Relaxed structures from a DFT study of these cases:
- the reaction Zn* + 2 F* → Zn vacancy + ZnF2(g) at a top Zn atom (originally bonded to 4 F and 1 O) on fluorinated wurtzite ZnO(10-10), with 11.9 F per nm²
- the reaction Zn(Me2amd)* + F* → Zn vacancy + ZnF(Me2amd)(g) (Me2amd = N,N'-dimethylacetamidinate) at a top Zn atom (originally bonded to 4 F and 1 O) on fluorinated wurtzite ZnO(10-10), with 11.9 F per nm²
- a top Zn atom (originally bonded to 4 F and 1 O) carrying 1 Me2amd (the surface has 1 F fewer; Me2amd = N,N'-dimethylacetamidinate) on fluorinated wurtzite ZnO(10-10), with 11.9 F per nm²
- the reaction Zn* + 2 F* + H(Me2amd)(g) → Zn vacancy + ZnF(Me2amd)(g) + HF(g) (Me2amd = N,N'-dimethylacetamidinate) at a top Zn atom (originally bonded to 4 F and 1 O) on fluorinated wurtzite ZnO(10-10), with 11.9 F per nm²
- the reaction Zn* + F* + H(Me2amd)(g) → Zn(Me2amd)* + HF(g) (Me2amd = N,N'-dimethylacetamidinate) at a top Zn atom (originally bonded to 4 F and 1 O) on fluorinated wurtzite ZnO(10-10), with 11.9 F per nm²

They can include metastable forms and reference structures, such as a clean host or a free molecule. Learned potentials proposed many of the starting structures, and made any amorphous part.

A slab (C4F31H9N2O48Zn64), relaxed in r2SCAN+rVV10 with the first 72 atoms held:
158
Lattice="12.232 0 0 -5.4269 10.9622 0 0 0 32.5" pbc="T T F"
F 7.604 2.604 6
F 3.189 5.344 6
F -1.225 8.085 6
F 6.592 10.825 6
F 5.708 0.108 6.566
F 1.293 2.848 6.566
F 9.11 5.589 6.566
F 4.696 8.329 6.566
Zn 0.763 1.065 7.164
Zn 8.58 3.806 7.164
Zn 4.166 6.546 7.164
Zn -0.249 9.287 7.164
Zn 6.806 1.475 7.353
Zn 2.391 4.216 7.353
Zn -2.023 6.957 7.353
Zn 5.794 9.697 7.353
O 2.419 0.333 7.753
O 10.237 3.073 7.753
O 5.822 5.814 7.753
O 1.407 8.554 7.753
F 8.484 0.379 7.923
F 4.069 3.119 7.923
F -0.345 5.86 7.923
F 7.472 8.6 7.923
O 11.643 0.29 8.563
Zn 10.093 1.431 8.645
O 7.228 3.031 8.563
Zn 5.678 4.171 8.645
O 2.813 5.771 8.563
Zn 1.264 6.912 8.645
O -1.601 8.512 8.563
Zn -3.151 9.652 8.645
Zn 3.641 1.34 8.679
Zn -0.774 4.081 8.679
Zn 7.043 6.822 8.679
Zn 2.629 9.562 8.679
F 5.519 0.695 8.988
F 1.105 3.436 8.988
F 8.922 6.176 8.988
F 4.507 8.917 8.988
Zn 12.2 0.006 10.413
Zn 7.785 2.747 10.413
Zn 3.371 5.487 10.413
Zn -1.044 8.228 10.413
O 9.46 1.704 10.505
O 5.045 4.444 10.505
O 0.63 7.185 10.505
O -3.784 9.925 10.505
O 3.331 1.725 10.573
O -1.083 4.466 10.573
O 6.734 7.206 10.573
O 2.319 9.947 10.573
Zn 6.114 0.017 10.766
Zn 1.699 2.757 10.766
Zn -2.716 5.498 10.766
Zn 5.102 8.238 10.766
Zn 9.171 0.023 11.44
Zn 10.832 2.724 11.447
Zn 4.756 2.763 11.44
Zn 0.342 5.504 11.44
Zn 6.417 5.465 11.447
Zn -4.073 8.244 11.44
Zn 2.002 8.205 11.447
Zn -2.412 10.946 11.447
O 0.27 1.677 11.48
O 6.446 1.766 11.519
O 8.087 4.417 11.48
O 2.031 4.507 11.519
O -2.384 7.247 11.519
O 3.673 7.158 11.48
O -0.742 9.898 11.48
O 5.433 9.988 11.519
O 2.48 0.293 13.346
O 8.661 0.399 13.296
O 10.306 3.048 13.347
O 4.241 3.128 13.308
Zn 8.607 4.055 13.34
O 5.877 5.766 13.339
O -0.154 5.875 13.314
Zn 4.19 6.793 13.345
O 1.474 8.515 13.337
O 7.662 8.61 13.311
Zn 0.805 1.342 13.351
Zn 6.976 1.409 13.382
Zn 2.558 4.145 13.38
Zn -1.832 6.898 13.377
Zn -0.206 9.554 13.351
Zn 5.982 9.622 13.366
Zn 7.309 6.857 14.036
Zn 2.912 9.599 14.024
Zn 3.904 1.382 14.068
Zn -0.508 4.139 14.079
O 5.54 0.347 14.217
O 1.122 3.089 14.244
O 8.947 5.819 14.172
O 4.542 8.553 14.197
O 11.667 0.337 14.304
O 2.838 5.81 14.34
Zn 9.995 1.372 14.399
O 7.264 3.072 14.351
Zn 5.578 4.102 14.423
Zn 1.168 6.862 14.443
O -1.526 8.544 14.358
Zn -3.205 9.567 14.411
F 3.312 2.075 15.844
F 6.707 7.474 15.833
F 2.303 10.312 15.769
F -1.113 4.869 15.853
Zn 0.097 0.008 16.119
Zn 9.204 5.449 16.062
Zn 4.819 8.156 16.086
Zn 0.431 10.919 16.116
Zn 1.419 2.742 16.152
Zn 7.917 2.801 16.207
Zn 3.43 5.519 16.199
Zn -0.901 8.27 16.249
O -3.789 9.84 16.249
O 9.465 1.651 16.26
O 5.001 4.392 16.266
O 0.669 7.148 16.307
F -2.605 7.25 16.759
F 5.289 9.929 16.833
F 6.294 1.741 16.889
F 1.772 4.538 16.926
O 0.336 1.589 17.083
O 8.019 4.469 17.061
O 3.662 7.154 17.091
O -0.808 9.955 17.064
Zn 9.036 0.078 17.402
Zn 8.003 8.309 17.448
Zn 4.619 2.826 17.467
Zn 0.029 5.628 17.529
Zn 6.344 5.199 17.621
Zn -2.479 10.677 17.624
Zn 10.874 2.253 17.651
Zn 1.985 7.833 17.715
F -0.816 3.965 18.227
F 2.515 9.734 18.177
F 3.523 1.471 18.277
F 6.924 6.953 18.283
F 9.887 1.085 18.827
F 5.413 3.975 18.819
H -2.532 5.696 18.792
F -3.394 9.424 18.816
N -0.672 6.618 19.062
C -2.024 6.317 19.527
N 1.422 7.448 19.522
H -2.617 7.225 19.676
C 0.172 7.212 19.898
H 3.394 7.856 20.042
H -2.017 5.747 20.46
C 2.406 7.91 20.499
H 2.246 8.949 20.801
H -1.285 8.061 21.204
C -0.304 7.593 21.271
H 2.42 7.274 21.387
H 0.377 8.28 21.762
H -0.414 6.703 21.896

A slab (C4F31H9N2O48Zn64), relaxed in r2SCAN+rVV10 with the first 72 atoms held:
158
Lattice="12.232 0 0 -5.4269 10.9622 0 0 0 32.5" pbc="T T F"
F 7.604 2.604 6
F 3.189 5.344 6
F -1.225 8.085 6
F 6.592 10.825 6
F 5.708 0.108 6.566
F 1.293 2.848 6.566
F 9.11 5.589 6.566
F 4.696 8.329 6.566
Zn 0.763 1.065 7.164
Zn 8.58 3.806 7.164
Zn 4.166 6.546 7.164
Zn -0.249 9.287 7.164
Zn 6.806 1.475 7.353
Zn 2.391 4.216 7.353
Zn -2.023 6.957 7.353
Zn 5.794 9.697 7.353
O 2.419 0.333 7.753
O 10.237 3.073 7.753
O 5.822 5.814 7.753
O 1.407 8.554 7.753
F 8.484 0.379 7.923
F 4.069 3.119 7.923
F -0.345 5.86 7.923
F 7.472 8.6 7.923
O 11.643 0.29 8.563
Zn 10.093 1.431 8.645
O 7.228 3.031 8.563
Zn 5.678 4.171 8.645
O 2.813 5.771 8.563
Zn 1.264 6.912 8.645
O -1.601 8.512 8.563
Zn -3.151 9.652 8.645
Zn 3.641 1.34 8.679
Zn -0.774 4.081 8.679
Zn 7.043 6.822 8.679
Zn 2.629 9.562 8.679
F 5.519 0.695 8.988
F 1.105 3.436 8.988
F 8.922 6.176 8.988
F 4.507 8.917 8.988
Zn 12.2 0.006 10.413
Zn 7.785 2.747 10.413
Zn 3.371 5.487 10.413
Zn -1.044 8.228 10.413
O 9.46 1.704 10.505
O 5.045 4.444 10.505
O 0.63 7.185 10.505
O -3.784 9.925 10.505
O 3.331 1.725 10.573
O -1.083 4.466 10.573
O 6.734 7.206 10.573
O 2.319 9.947 10.573
Zn 6.114 0.017 10.766
Zn 1.699 2.757 10.766
Zn -2.716 5.498 10.766
Zn 5.102 8.238 10.766
Zn 9.171 0.023 11.44
Zn 10.832 2.724 11.447
Zn 4.756 2.763 11.44
Zn 0.342 5.504 11.44
Zn 6.417 5.465 11.447
Zn -4.073 8.244 11.44
Zn 2.002 8.205 11.447
Zn -2.412 10.946 11.447
O 0.27 1.677 11.48
O 6.446 1.766 11.519
O 8.087 4.417 11.48
O 2.031 4.507 11.519
O -2.384 7.247 11.519
O 3.673 7.158 11.48
O -0.742 9.898 11.48
O 5.433 9.988 11.519
O 2.482 0.3 13.334
O 8.651 0.391 13.305
Zn 0.8 1.341 13.346
O 10.302 3.04 13.34
O 4.247 3.134 13.308
Zn 8.619 4.064 13.347
O 5.887 5.777 13.342
O -0.158 5.858 13.335
Zn 4.192 6.799 13.344
O 7.662 8.599 13.304
Zn -0.195 9.549 13.342
Zn 6.98 1.417 13.381
Zn 2.564 4.159 13.377
Zn -1.832 6.886 13.376
O 1.473 8.495 13.354
Zn 5.987 9.619 13.358
Zn 3.915 1.379 14.047
Zn 7.342 6.841 14.039
Zn 2.896 9.601 14.043
Zn -0.518 4.122 14.109
O 5.551 0.34 14.218
O 1.134 3.089 14.21
O 8.973 5.805 14.222
O 4.537 8.566 14.179
O 11.651 0.34 14.282
O 2.843 5.82 14.345
O -1.531 8.548 14.336
Zn 9.984 1.377 14.407
O 7.271 3.077 14.353
Zn 5.587 4.107 14.411
Zn -3.208 9.574 14.383
Zn 1.156 6.842 14.481
F 3.337 2.026 15.837
F 6.733 7.517 15.811
F 2.299 10.269 15.831
F -1.144 4.644 15.934
Zn 0.067 0.045 16.105
Zn 1.446 2.743 16.11
Zn 9.271 5.456 16.133
Zn 4.851 8.179 16.052
Zn 0.411 10.921 16.117
Zn 7.904 2.818 16.212
Zn 3.474 5.524 16.197
Zn -0.918 8.276 16.212
O -3.803 9.894 16.199
O 9.449 1.658 16.269
O 5.044 4.39 16.262
O 0.619 7.125 16.351
F -2.659 7.318 16.722
F 5.283 9.943 16.845
F 6.29 1.733 16.895
F 1.928 4.461 16.906
O 0.263 1.659 17
O 8.065 4.46 17.117
O 3.714 7.17 17.062
O -0.835 9.953 17.067
Zn 9.045 0.075 17.447
Zn 7.949 8.378 17.409
Zn 4.614 2.84 17.463
Zn 10.829 2.42 17.591
Zn 6.37 5.196 17.614
Zn -2.508 10.725 17.571
Zn 0.161 5.634 17.716
Zn 2.057 7.892 17.652
F 6.899 6.979 18.247
F 3.481 1.511 18.276
F 2.521 9.688 18.26
N -0.617 3.899 18.672
F 9.902 1.131 18.811
F 5.455 3.956 18.817
F -3.579 9.602 18.765
N -1.523 5.938 18.94
F 1.366 6.635 18.919
H 1.021 2.639 19.086
C -1.54 4.715 19.337
H -2.041 7.929 19.252
H 8.835 6.798 19.431
C 0.277 3.203 19.643
C -2.327 6.944 19.609
H -0.27 2.5 20.278
H 0.787 3.938 20.273
H 9.741 3.097 20.366
C 9.819 4.181 20.424
H 8.823 4.619 20.355
H -2.162 6.918 20.689
H -2.004 4.45 21.402

A slab (C4F31H9N2O48Zn64), relaxed in r2SCAN+rVV10 with the first 72 atoms held:
158
Lattice="12.232 0 0 -5.4269 10.9622 0 0 0 32.5" pbc="T T F"
F 7.604 2.604 6
F 3.189 5.344 6
F -1.225 8.085 6
F 6.592 10.825 6
F 5.708 0.108 6.566
F 1.293 2.848 6.566
F 9.11 5.589 6.566
F 4.696 8.329 6.566
Zn 0.763 1.065 7.164
Zn 8.58 3.806 7.164
Zn 4.166 6.546 7.164
Zn -0.249 9.287 7.164
Zn 6.806 1.475 7.353
Zn 2.391 4.216 7.353
Zn -2.023 6.957 7.353
Zn 5.794 9.697 7.353
O 2.419 0.333 7.753
O 10.237 3.073 7.753
O 5.822 5.814 7.753
O 1.407 8.554 7.753
F 8.484 0.379 7.923
F 4.069 3.119 7.923
F -0.345 5.86 7.923
F 7.472 8.6 7.923
O 11.643 0.29 8.563
Zn 10.093 1.431 8.645
O 7.228 3.031 8.563
Zn 5.678 4.171 8.645
O 2.813 5.771 8.563
Zn 1.264 6.912 8.645
O -1.601 8.512 8.563
Zn -3.151 9.652 8.645
Zn 3.641 1.34 8.679
Zn -0.774 4.081 8.679
Zn 7.043 6.822 8.679
Zn 2.629 9.562 8.679
F 5.519 0.695 8.988
F 1.105 3.436 8.988
F 8.922 6.176 8.988
F 4.507 8.917 8.988
Zn 12.2 0.006 10.413
Zn 7.785 2.747 10.413
Zn 3.371 5.487 10.413
Zn -1.044 8.228 10.413
O 9.46 1.704 10.505
O 5.045 4.444 10.505
O 0.63 7.185 10.505
O -3.784 9.925 10.505
O 3.331 1.725 10.573
O -1.083 4.466 10.573
O 6.734 7.206 10.573
O 2.319 9.947 10.573
Zn 6.114 0.017 10.766
Zn 1.699 2.757 10.766
Zn -2.716 5.498 10.766
Zn 5.102 8.238 10.766
Zn 9.171 0.023 11.44
Zn 10.832 2.724 11.447
Zn 4.756 2.763 11.44
Zn 0.342 5.504 11.44
Zn 6.417 5.465 11.447
Zn -4.073 8.244 11.44
Zn 2.002 8.205 11.447
Zn -2.412 10.946 11.447
O 0.27 1.677 11.48
O 6.446 1.766 11.519
O 8.087 4.417 11.48
O 2.031 4.507 11.519
O -2.384 7.247 11.519
O 3.673 7.158 11.48
O -0.742 9.898 11.48
O 5.433 9.988 11.519
O 2.478 0.298 13.342
O 8.662 0.372 13.314
O 4.242 3.13 13.308
Zn 8.622 4.071 13.349
O -0.178 5.845 13.321
O 5.914 5.781 13.346
Zn 4.231 6.803 13.326
O 1.454 8.513 13.329
O 7.669 8.595 13.319
Zn 0.796 1.346 13.355
Zn 6.986 1.392 13.365
O 10.303 3.028 13.358
Zn 2.562 4.148 13.377
Zn -1.833 6.904 13.371
Zn -0.222 9.555 13.351
Zn 6.001 9.635 13.368
Zn 2.907 9.575 14.028
Zn 3.907 1.384 14.06
Zn -0.53 4.124 14.125
Zn 7.369 6.832 14.07
O 5.546 0.343 14.218
O 1.126 3.098 14.223
O 9.011 5.805 14.229
O 4.556 8.56 14.177
O 11.682 0.336 14.335
O 7.251 3.064 14.29
O 2.852 5.837 14.292
Zn 9.997 1.356 14.428
Zn 5.592 4.108 14.406
Zn 1.165 6.842 14.391
O -1.562 8.558 14.355
Zn -3.241 9.598 14.428
F 3.278 2.021 15.843
F 6.751 7.517 15.843
F 2.262 10.096 15.838
F -1.06 4.673 16.01
Zn 1.406 2.767 16.134
Zn 7.877 2.81 16.148
Zn 9.332 5.434 16.146
Zn 3.485 5.611 16.137
Zn 4.872 8.187 16.057
Zn 0.435 10.932 16.106
Zn 0.087 0.094 16.202
O 4.98 4.408 16.233
O 0.631 7.11 16.246
Zn -0.911 8.27 16.206
O 9.366 1.615 16.264
O -3.801 9.897 16.281
O 7.893 4.54 16.844
F 5.302 9.94 16.83
F 6.253 1.756 16.869
F 1.98 4.5 16.851
F -2.528 7.218 16.919
O 0.142 1.775 17.022
O 3.639 7.246 17.047
O -0.77 9.93 17.065
Zn 9.058 0.064 17.444
Zn 4.573 2.856 17.429
Zn 8.018 8.325 17.467
Zn 6.304 5.241 17.579
Zn 0.348 5.705 17.58
Zn 2.008 8.086 17.562
Zn 10.735 2.441 17.681
Zn -2.425 10.656 17.652
F 3.51 1.485 18.276
F 6.926 6.961 18.287
F 2.458 9.819 18.308
F 10.06 0.924 18.813
F 5.397 3.996 18.785
F 0.945 7.181 18.843
F -3.381 9.433 18.827
H 8.174 3.094 18.878
N 10.132 3.824 18.903
N 0.091 4.494 19.055
H 2.163 4.423 19.309
C 8.836 3.63 19.552
C -1.097 4.291 19.634
H 8.353 4.584 19.787
C 1.272 4.525 19.929
H 8.922 3.039 20.467
H 1.369 5.458 20.489
H 1.262 3.679 20.619
C -1.291 4.552 21.101
H -2.232 5.077 21.26
H -0.483 5.147 21.514
H -1.355 3.609 21.651

A slab (C4F31H9N2O48Zn64), relaxed in r2SCAN+rVV10 with the first 72 atoms held:
158
Lattice="12.232 0 0 -5.4269 10.9622 0 0 0 32.5" pbc="T T F"
F 7.604 2.604 6
F 3.189 5.344 6
F -1.225 8.085 6
F 6.592 10.825 6
F 5.708 0.108 6.566
F 1.293 2.848 6.566
F 9.11 5.589 6.566
F 4.696 8.329 6.566
Zn 0.763 1.065 7.164
Zn 8.58 3.806 7.164
Zn 4.166 6.546 7.164
Zn -0.249 9.287 7.164
Zn 6.806 1.475 7.353
Zn 2.391 4.216 7.353
Zn -2.023 6.957 7.353
Zn 5.794 9.697 7.353
O 2.419 0.333 7.753
O 10.237 3.073 7.753
O 5.822 5.814 7.753
O 1.407 8.554 7.753
F 8.484 0.379 7.923
F 4.069 3.119 7.923
F -0.345 5.86 7.923
F 7.472 8.6 7.923
O 11.643 0.29 8.563
Zn 10.093 1.431 8.645
O 7.228 3.031 8.563
Zn 5.678 4.171 8.645
O 2.813 5.771 8.563
Zn 1.264 6.912 8.645
O -1.601 8.512 8.563
Zn -3.151 9.652 8.645
Zn 3.641 1.34 8.679
Zn -0.774 4.081 8.679
Zn 7.043 6.822 8.679
Zn 2.629 9.562 8.679
F 5.519 0.695 8.988
F 1.105 3.436 8.988
F 8.922 6.176 8.988
F 4.507 8.917 8.988
Zn 12.2 0.006 10.413
Zn 7.785 2.747 10.413
Zn 3.371 5.487 10.413
Zn -1.044 8.228 10.413
O 9.46 1.704 10.505
O 5.045 4.444 10.505
O 0.63 7.185 10.505
O -3.784 9.925 10.505
O 3.331 1.725 10.573
O -1.083 4.466 10.573
O 6.734 7.206 10.573
O 2.319 9.947 10.573
Zn 6.114 0.017 10.766
Zn 1.699 2.757 10.766
Zn -2.716 5.498 10.766
Zn 5.102 8.238 10.766
Zn 9.171 0.023 11.44
Zn 10.832 2.724 11.447
Zn 4.756 2.763 11.44
Zn 0.342 5.504 11.44
Zn 6.417 5.465 11.447
Zn -4.073 8.244 11.44
Zn 2.002 8.205 11.447
Zn -2.412 10.946 11.447
O 0.27 1.677 11.48
O 6.446 1.766 11.519
O 8.087 4.417 11.48
O 2.031 4.507 11.519
O -2.384 7.247 11.519
O 3.673 7.158 11.48
O -0.742 9.898 11.48
O 5.433 9.988 11.519
O 2.477 0.299 13.342
O 8.662 0.371 13.316
O 4.242 3.13 13.307
Zn 8.622 4.07 13.349
O -0.18 5.845 13.32
O 5.914 5.781 13.346
Zn 4.231 6.804 13.327
O 1.453 8.513 13.326
O 7.668 8.596 13.319
Zn 0.795 1.348 13.356
Zn 6.986 1.393 13.365
O 10.303 3.026 13.359
Zn 2.563 4.148 13.377
Zn -1.833 6.905 13.372
Zn -0.223 9.554 13.351
Zn 6.001 9.635 13.368
Zn 2.905 9.574 14.03
Zn 3.906 1.384 14.06
Zn -0.53 4.124 14.124
Zn 7.368 6.833 14.07
O 5.546 0.343 14.217
O 1.126 3.099 14.222
O 9.01 5.805 14.227
O 4.556 8.56 14.178
O 11.682 0.336 14.336
O 7.251 3.064 14.291
O 2.852 5.836 14.292
Zn 9.997 1.354 14.431
Zn 5.591 4.109 14.407
Zn 1.166 6.841 14.387
O -1.564 8.56 14.354
Zn -3.244 9.599 14.429
F 3.279 2.027 15.842
F 6.751 7.52 15.843
F 2.251 10.075 15.842
F -1.06 4.674 16.008
Zn 1.406 2.772 16.134
Zn 7.876 2.806 16.148
Zn 9.332 5.43 16.146
Zn 3.484 5.614 16.139
Zn 4.871 8.188 16.059
Zn 0.434 10.933 16.104
Zn 0.088 0.094 16.203
O 4.979 4.411 16.232
O 0.631 7.111 16.239
Zn -0.912 8.269 16.207
O 9.365 1.611 16.268
O -3.801 9.898 16.282
O 7.893 4.537 16.843
F 5.306 9.939 16.835
F 6.25 1.756 16.868
F 1.981 4.502 16.855
F -2.528 7.217 16.915
O 0.14 1.778 17.017
O 3.633 7.252 17.045
O -0.767 9.927 17.067
Zn 4.57 2.857 17.427
Zn 9.069 0.068 17.455
Zn 8.018 8.323 17.465
Zn 6.305 5.238 17.579
Zn 0.348 5.715 17.579
Zn 2.003 8.102 17.552
Zn 10.742 2.45 17.687
Zn -2.421 10.651 17.657
F 3.509 1.483 18.274
F 6.927 6.958 18.285
F 2.469 9.825 18.315
F 10.075 0.93 18.82
F 5.396 3.994 18.784
F 0.927 7.208 18.831
F -3.375 9.424 18.828
H 8.174 3.087 18.877
N 10.127 3.832 18.903
N 0.085 4.51 19.056
H 2.153 4.427 19.328
C 8.83 3.635 19.548
C -1.109 4.315 19.631
H 8.338 4.588 19.771
C 1.259 4.558 19.937
H 8.916 3.054 20.469
H 1.36 5.507 20.468
H 1.237 3.735 20.654
C -1.31 4.602 21.091
H -2.266 5.1 21.244
H -0.52 5.23 21.49
H -1.341 3.67 21.662

A molecule (C4FH9N2Zn), relaxed in r2SCAN+rVV10:
17
C4FH9N2Zn
Zn -1.523 1.737 0.015
F -2.679 3.061 0.018
N -0.718 0.232 1.03
C -0.683 -0.519 2.26
C 0.054 -0.063 -0.011
C 1.032 -1.192 0.007
N -0.144 0.754 -1.039
C 0.576 0.658 -2.285
H -1.387 -0.078 2.964
H -0.973 -1.568 2.12
H 0.306 -0.507 2.732
H 1.798 -1.006 0.762
H 1.517 -1.329 -0.956
H 0.529 -2.119 0.288
H 0.415 -0.3 -2.793
H 0.223 1.442 -2.953
H 1.656 0.797 -2.159
